Relaxed crystal structures

CaSO4 (R3m), relaxed in r2SCAN:
{"group": "R3m", "cell": {"a": 6.353, "c": 6.633}, "sites": [["Ca", "3a", 0, 0, 0], ["S", "3a", 0, 0, 0.4279], ["O", "3a", 0, 0, 0.6481], ["O", "9b", 0.8756, 0.1244, 0.3426]]}

CaSO4 (P213), relaxed in r2SCAN:
{"group": "P2_13", "cell": {"a": 7.282}, "sites": [["Ca", "4a", 0.2916, 0.2916, 0.2916], ["S", "4a", -0.0028, -0.0028, -0.0028], ["O", "4a", 0.1122, 0.1122, 0.1122], ["O", "12b", 0.0145, 0.7999, 0.0489]]}

CaSO4 (P-43m), relaxed in r2SCAN:
{"group": "P-43m", "cell": {"a": 4.292}, "sites": [["Ca", "1b", 0.5, 0.5, 0.5], ["S", "1a", 0, 0, 0], ["O", "4e", 0.1982, 0.1982, 0.1982]]}

CaSO4 (P3121), no spin, relaxed in r2SCAN:
{"group": "P3_121", "cell": {"a": 4.69, "c": 11.838}, "sites": [["Ca", "3a", 0.4221, 0, "1/3"], ["S", "3b", 0.2728, 0, "5/6"], ["O", "6c", 0.5375, 0.5606, 0.3974], ["O", "6c", 0.2374, 0.2971, 0.8303]]}

CaSO4 (P-6m2), relaxed in r2SCAN:
{"group": "P-6m2", "cell": {"a": 5.23, "c": 3.621}, "sites": [["Ca", "1d", "1/3", "2/3", 0.5], ["S", "1a", 0, 0, 0], ["O", "1b", 0, 0, 0.5], ["O", "3j", 0.164, 0.836, 0]]}

CaSO4 (P42nm), no spin, relaxed in r2SCAN:
{"group": "P4_2nm", "cell": {"a": 4.672, "c": 8.826}, "sites": [["Ca", "2a", 0, 0, 0], ["S", "2a", 0, 0, 0.3372], ["O", "4c", 0.1818, 0.1818, 0.2393], ["O", "4c", 0.3208, 0.3208, 0.9365]]}

CaSO4 (P42nm), relaxed in r2SCAN:
{"group": "P4_2nm", "cell": {"a": 4.671, "c": 8.827}, "sites": [["Ca", "2a", 0, 0, 0], ["S", "2a", 0, 0, 0.3371], ["O", "4c", 0.1818, 0.1818, 0.2393], ["O", "4c", 0.3207, 0.3207, 0.9364]]}

CaSO4 (P42/mcm), relaxed in r2SCAN:
{"group": "P4_2/mcm", "cell": {"a": 4.187, "c": 9.13}, "sites": [["Ca", "2c", 0.5, 0.5, 0], ["S", "2b", 0, 0, 0.25], ["O", "8o", 0.2019, 0.2019, 0.1557]]}
